Relaxed surfaces of AuTaW2 (P4/nmm)

Miller indices refer to the conventional cell with roughly a = 3.2 Å, c = 13.3 Å. A slab's termination, or an adsorbate's site, needn't be the most stable one. Unless it was free, the lattice is the bulk crystal's, which may come from another functional.

A (001) slab (2 Au, 2 Ta and 4 W atoms), relaxed in r2SCAN:
8
Lattice="3.2543 0 0 0 3.2543 0 0 0 25.8329" pbc="T T F"
Au 2.441 2.441 7.359
Ta 0.814 0.814 8.99
W 2.441 2.441 10.599
W 0.814 0.814 12.121
W 2.441 2.441 13.712
W 0.814 0.814 15.234
Ta 2.441 2.441 16.843
Au 0.814 0.814 18.474
